Relaxed crystal structures

Sr3BrCl5 (C2/m), relaxed in r2SCAN+rVV10:
{"group": "C2/m", "cell": {"a": 13.197, "b": 9.381, "c": 10.584, "beta": 111.96}, "sites": [["Sr", "2a", 0, 0, 0], ["Sr", "2c", 0, 0, 0.5], ["Sr", "4i", 0.3312, 0, 0.8302], ["Sr", "4i", 0.3467, 0, 0.3219], ["Br", "4i", 0.1134, 0, 0.3044], ["Cl", "4g", 0, 0.3075, 0], ["Cl", "4i", 0.2295, 0, 0.0299], ["Cl", "4i", 0.4224, 0, 0.6193], ["Cl", "8j", 0.1599, 0.195, 0.6759]]}

Sr2MgO2Cl2 (I4/mmm), relaxed in r2SCAN+rVV10:
{"group": "I4/mmm", "cell": {"a": 4.06, "c": 14.994}, "sites": [["Mg", "2a", 0, 0, 0], ["O", "4c", 0, 0.5, 0], ["Sr", "4e", 0, 0, 0.3928], ["Cl", "4e", 0, 0, 0.1803]]}

Sr2MgWO6 (I4/m), relaxed in r2SCAN+rVV10:
{"group": "I4/m", "cell": {"a": 5.549, "c": 7.946}, "sites": [["Mg", "2a", 0, 0, 0], ["W", "2b", 0, 0, 0.5], ["Sr", "4d", 0, 0.5, 0.25], ["O", "4e", 0, 0, 0.2584], ["O", "8h", 0.2942, 0.2228, 0]]}

Sr2CaWO6 (P21/c), relaxed in r2SCAN+rVV10:
{"group": "P2_1/n", "cell": {"a": 5.743, "b": 5.852, "c": 8.165, "beta": 90.16}, "sites": [["Ca", "2c", 0, 0.5, 0], ["W", "2b", 0.5, 0, 0], ["Sr", "4e", 0.9908, 0.0422, 0.2488], ["O", "4e", 0.0821, 0.474, 0.2725], ["O", "4e", 0.6838, 0.2685, 0.0469], ["O", "4e", 0.2309, 0.1879, 0.96]]}

Sr2CdWO6 (P21/c), relaxed in r2SCAN+rVV10:
{"group": "P2_1/n", "cell": {"a": 5.718, "b": 5.832, "c": 8.114, "beta": 90.02}, "sites": [["Cd", "2c", 0, 0.5, 0], ["W", "2b", 0.5, 0, 0], ["Sr", "4e", 0.9911, 0.0435, 0.2487], ["O", "4e", 0.0818, 0.4739, 0.2713], ["O", "4e", 0.6826, 0.2698, 0.0466], ["O", "4e", 0.2288, 0.1868, 0.9608]]}

Sr2CaMoO6 (P21/c), relaxed in r2SCAN+rVV10:
{"group": "P2_1/n", "cell": {"a": 5.731, "b": 5.847, "c": 8.149, "beta": 90.19}, "sites": [["Ca", "2c", 0, 0.5, 0], ["Mo", "2b", 0.5, 0, 0], ["Sr", "4e", 0.9906, 0.0435, 0.2488], ["O", "4e", 0.082, 0.474, 0.2727], ["O", "4e", 0.6834, 0.2688, 0.047], ["O", "4e", 0.2307, 0.1873, 0.96]]}

Sr4Mg2WTeO12 (P-1), relaxed in r2SCAN+rVV10:
{"group": "P-1", "cell": {"a": 5.585, "b": 5.555, "c": 9.694, "alpha": 89.99, "beta": 107.33, "gamma": 60.19}, "sites": [["W", "1a", 0, 0, 0], ["Te", "1g", 0, 0.5, 0.5], ["Mg", "2i", 0.5012, 0.2499, 0.2505], ["Sr", "2i", 0.7496, 0.6243, 0.1235], ["Sr", "2i", 0.2496, 0.8744, 0.3735], ["O", "2i", 0.7576, 0.1215, 0.1204], ["O", "2i", 0.2119, 0.1663, 0.1061], ["O", "2i", 0.2718, 0.652, 0.136], ["O", "2i", 0.7581, 0.6224, 0.6201], ["O", "2i", 0.2064, 0.6721, 0.6031], ["O", "2i", 0.2741, 0.157, 0.6388]]}

Sr2MgSbO5F (Pc), relaxed in r2SCAN:
{"group": "Pn", "cell": {"a": 5.645, "b": 5.62, "c": 8.114, "beta": 90.63}, "sites": [["Mg", "2a", 0, 0.2503, 0.995], ["Sb", "2a", -0.0021, 0.2495, 0.5231], ["Sr", "2a", 0.991, 0.7589, 0.2625], ["Sr", "2a", 0.0122, 0.7413, 0.7605], ["F", "2a", 0.0646, 0.2462, 0.2479], ["O", "2a", 0.9323, 0.2542, 0.7548], ["O", "2a", 0.7345, 0.0041, 0.0356], ["O", "2a", 0.2728, 0.4985, 0.9654], ["O", "2a", 0.2543, 0.9847, 0.9654], ["O", "2a", 0.7554, 0.5182, 0.0355]]}

Sr2MgTaO5F (Cm), relaxed in r2SCAN:
{"group": "Cm", "cell": {"a": 9.823, "b": 5.64, "c": 5.66, "beta": 124.98}, "sites": [["Sr", "2a", 0, 0, 0], ["Sr", "2a", 0.5002, 0, 0.4767], ["Mg", "2a", 0.233, 0, 0.7228], ["Ta", "2a", 0.7604, 0, 0.2534], ["O", "2a", 0.9871, 0, 0.5436], ["O", "4b", 0.1992, 0.257, 0.4275], ["O", "4b", 0.2682, 0.2566, 0.0133], ["F", "2a", 0.4837, 0, 0.9056]]}

Sr2ZnTaO5F (Pc), relaxed in r2SCAN+rVV10:
{"group": "Pn", "cell": {"a": 5.632, "b": 5.608, "c": 8.165, "beta": 89.87}, "sites": [["Zn", "2a", 0, 0.2506, 0.993], ["Ta", "2a", 0.999, 0.25, 0.5252], ["Sr", "2a", 0.9882, 0.7638, 0.2612], ["Sr", "2a", 0.0195, 0.7393, 0.7636], ["F", "2a", 0.079, 0.2423, 0.2613], ["O", "2a", 0.927, 0.2563, 0.7489], ["O", "2a", 0.7348, 0.0073, 0.041], ["O", "2a", 0.2764, 0.4963, 0.9619], ["O", "2a", 0.2526, 0.9831, 0.9644], ["O", "2a", 0.7605, 0.5197, 0.0407]]}

Sr2ZnTaO5F (Pc), relaxed in r2SCAN:
{"group": "Pn", "cell": {"a": 5.642, "b": 5.625, "c": 8.21, "beta": 89.9}, "sites": [["Zn", "2a", 0, 0.2506, 0.993], ["Ta", "2a", 0.9994, 0.25, 0.5259], ["Sr", "2a", 0.988, 0.7637, 0.2622], ["Sr", "2a", 0.0212, 0.7394, 0.7642], ["F", "2a", 0.0805, 0.2419, 0.2626], ["O", "2a", 0.9275, 0.2564, 0.7486], ["O", "2a", 0.7353, 0.0066, 0.0419], ["O", "2a", 0.277, 0.4972, 0.962], ["O", "2a", 0.2539, 0.9831, 0.9646], ["O", "2a", 0.7603, 0.5196, 0.0415]]}

Sr4Zn2TaSbO10F2 (Cm), relaxed in r2SCAN:
{"group": "Cm", "cell": {"a": 9.995, "b": 5.614, "c": 11.292, "beta": 124.57}, "sites": [["Zn", "2a", 0.993, 0, 0.4965], ["Zn", "2a", 0.9876, 0, 0.9951], ["Ta", "2a", 0.526, 0, 0.2636], ["Sb", "2a", 0.522, 0, 0.762], ["Sr", "2a", 0.7627, 0, 0.1262], ["Sr", "2a", 0.7593, 0, 0.625], ["Sr", "2a", 0.2605, 0, 0.3896], ["Sr", "2a", 0.2621, 0, 0.8935], ["F", "2a", 0.2628, 0, 0.1697], ["F", "2a", 0.2633, 0, 0.6734], ["O", "2a", 0.7492, 0, 0.3417], ["O", "2a", 0.7501, 0, 0.8366], ["O", "4b", 0.0402, 0.2559, 0.3954], ["O", "4b", 0.0466, 0.2565, 0.8981], ["O", "4b", 0.9665, 0.256, 0.1169], ["O", "4b", 0.96, 0.2569, 0.6139]]}

Sr8Zn4Ta3SbO20F4 (P1), relaxed in r2SCAN+rVV10:
{"group": "P1", "cell": {"a": 11.275, "b": 11.202, "c": 5.69, "alpha": 60.7, "beta": 60.6, "gamma": 90.49}, "sites": [["Zn", "1a", 0.004, 0.004, 0.984], ["Zn", "1a", 0.5081, 0.0049, 0.9784], ["Zn", "1a", 0.0045, 0.5058, 0.9835], ["Zn", "1a", 0.5091, 0.508, 0.9741], ["Sb", "1a", 0.2427, 0.2416, 0.0394], ["Ta", "1a", 0.7394, 0.2392, 0.047], ["Ta", "1a", 0.239, 0.7383, 0.0472], ["Ta", "1a", 0.739, 0.7387, 0.0444], ["Sr", "1a", 0.3637, 0.1192, 0.5231], ["Sr", "1a", 0.8689, 0.1214, 0.5159], ["Sr", "1a", 0.3651, 0.6229, 0.5173], ["Sr", "1a", 0.8684, 0.6226, 0.5139], ["Sr", "1a", 0.1307, 0.3682, 0.5199], ["Sr", "1a", 0.6307, 0.3686, 0.5256], ["Sr", "1a", 0.1312, 0.8743, 0.518], ["Sr", "1a", 0.6299, 0.871, 0.5197], ["F", "1a", 0.4117, 0.376, 0.5171], ["F", "1a", 0.9107, 0.376, 0.5199], ["F", "1a", 0.4091, 0.8771, 0.518], ["F", "1a", 0.911, 0.8751, 0.5192], ["O", "1a", 0.0906, 0.1227, 0.501], ["O", "1a", 0.5907, 0.124, 0.4931], ["O", "1a", 0.0935, 0.619, 0.4951], ["O", "1a", 0.5904, 0.6214, 0.4902], ["O", "1a", 0.3588, 0.1125, 0.0724], ["O", "1a", 0.8577, 0.1117, 0.0733], ["O", "1a", 0.3605, 0.6138, 0.0624], ["O", "1a", 0.8577, 0.6119, 0.0694], ["O", "1a", 0.3536, 0.3515, 0.0902], ["O", "1a", 0.8533, 0.3516, 0.0887], ["O", "1a", 0.3532, 0.8531, 0.0847], ["O", "1a", 0.8513, 0.8512, 0.0885], ["O", "1a", 0.1552, 0.1486, 0.9213], ["O", "1a", 0.6554, 0.1485, 0.9173], ["O", "1a", 0.154, 0.6503, 0.915], ["O", "1a", 0.6568, 0.6515, 0.907], ["O", "1a", 0.1533, 0.3911, 0.9266], ["O", "1a", 0.6524, 0.3913, 0.9262], ["O", "1a", 0.1475, 0.8871, 0.9403], ["O", "1a", 0.6511, 0.8901, 0.9266]]}

Sr8Zn4Ta3SbO20F4 (P-1), relaxed in r2SCAN+rVV10:
{"group": "P-1", "cell": {"a": 7.982, "b": 7.968, "c": 7.984, "alpha": 89.83, "beta": 89.96, "gamma": 89.81}, "sites": [["Sb", "1a", 0, 0, 0], ["Ta", "1e", 0.5, 0.5, 0], ["Ta", "1b", 0, 0, 0.5], ["Ta", "1h", 0.5, 0.5, 0.5], ["Zn", "1c", 0, 0.5, 0], ["Zn", "1d", 0.5, 0, 0], ["Zn", "1g", 0, 0.5, 0.5], ["Zn", "1f", 0.5, 0, 0.5], ["Sr", "2i", 0.7384, 0.2497, 0.2511], ["Sr", "2i", 0.237, 0.75, 0.2491], ["Sr", "2i", 0.2455, 0.2648, 0.2498], ["Sr", "2i", 0.7451, 0.7642, 0.2521], ["F", "2i", 0.9702, 0.4561, 0.2492], ["F", "2i", 0.4726, 0.9524, 0.2492], ["O", "2i", 0.0335, 0.0342, 0.2508], ["O", "2i", 0.5313, 0.5326, 0.2497], ["O", "2i", 0.9827, 0.7572, 0.0396], ["O", "2i", 0.4857, 0.256, 0.0379], ["O", "2i", 0.9857, 0.7564, 0.4637], ["O", "2i", 0.4854, 0.2566, 0.4625], ["O", "2i", 0.2431, 0.9807, 0.9672], ["O", "2i", 0.7444, 0.4844, 0.9685], ["O", "2i", 0.2441, 0.9846, 0.5312], ["O", "2i", 0.7439, 0.4845, 0.5316]]}

Sr8Zn4Ta3SbO20F4 (P1), relaxed in r2SCAN+rVV10:
{"group": "P1", "cell": {"a": 11.386, "b": 5.673, "c": 7.881, "alpha": 89.91, "beta": 90.03, "gamma": 90.03}, "sites": [["Sb", "1a", 1.0022, 0.0007, 0.003], ["Ta", "1a", 0.2528, 0.5024, 0.0029], ["Ta", "1a", 0.4999, 0.0016, 0.499], ["Ta", "1a", 0.7523, 0.5023, 0.4996], ["Zn", "1a", 0.4854, 0.0036, 0.0044], ["Zn", "1a", 0.7671, 0.5024, 0.0048], ["Zn", "1a", 0.9851, 0.004, 0.4966], ["Zn", "1a", 0.2662, 0.5034, 0.4966], ["Sr", "1a", 1.0005, 0.5289, 0.2577], ["Sr", "1a", 0.5028, 0.5276, 0.2442], ["Sr", "1a", 0.252, 0.0291, 0.2582], ["Sr", "1a", 0.7513, 0.0287, 0.2439], ["Sr", "1a", -0.0016, 0.4733, 0.7477], ["Sr", "1a", 0.5011, 0.4735, 0.7551], ["Sr", "1a", 0.2509, 0.9726, 0.7438], ["Sr", "1a", 0.7517, 0.975, 0.7584], ["F", "1a", 0.6422, 0.2144, 0.9725], ["F", "1a", 0.6074, 0.7124, 0.9722], ["F", "1a", 0.1434, 0.2104, 0.5283], ["F", "1a", 0.1068, 0.7136, 0.5303], ["O", "1a", 0.1439, 0.2121, 0.9705], ["O", "1a", 0.1074, 0.7162, 0.9701], ["O", "1a", 0.3491, 0.7784, 0.0298], ["O", "1a", 0.3868, 0.2975, 0.0287], ["O", "1a", 0.8639, 0.7961, 0.0309], ["O", "1a", 0.9029, 0.2798, 0.0332], ["O", "1a", 0.6434, 0.2144, 0.5282], ["O", "1a", 0.6076, 0.7137, 0.5276], ["O", "1a", 0.8496, 0.7794, 0.4738], ["O", "1a", 0.8874, 0.2966, 0.4756], ["O", "1a", 0.3642, 0.7965, 0.4741], ["O", "1a", 0.4021, 0.2785, 0.4711], ["O", "1a", 0.0361, 0.9846, 0.2478], ["O", "1a", 0.9771, 0.01, 0.756], ["O", "1a", 0.2185, 0.4864, 0.2472], ["O", "1a", 0.2719, 0.5072, 0.7546], ["O", "1a", 0.5321, 0.9867, 0.2534], ["O", "1a", 0.479, 0.0083, 0.7472], ["O", "1a", 0.7199, 0.4876, 0.254], ["O", "1a", 0.7704, 0.5077, 0.7477]]}
